Relaxed surfaces of CaFeC (P4/nmm)

Miller indices refer to the conventional cell with roughly a = 3.5 Å, c = 8.0 Å. A slab's termination, or an adsorbate's site, needn't be the most stable one. Unless it was free, the lattice is the bulk crystal's, which may come from another functional.

A (001) slab (4 C, 4 Ca and 4 Fe atoms), relaxed in r2SCAN+rVV10:
12
Lattice="3.4559 0 0 0 3.4559 0 0 0 27.7858" pbc="T T F"
Ca 0.864 0.864 7.535
C 2.592 2.592 8.952
Fe 2.592 0.864 9.874
Fe 0.864 2.592 9.874
C 0.864 0.864 10.731
Ca 2.592 2.592 12.233
Ca 0.864 0.864 15.553
C 2.592 2.592 17.054
Fe 2.592 0.864 17.912
Fe 0.864 2.592 17.912
C 0.864 0.864 18.834
Ca 2.592 2.592 20.251
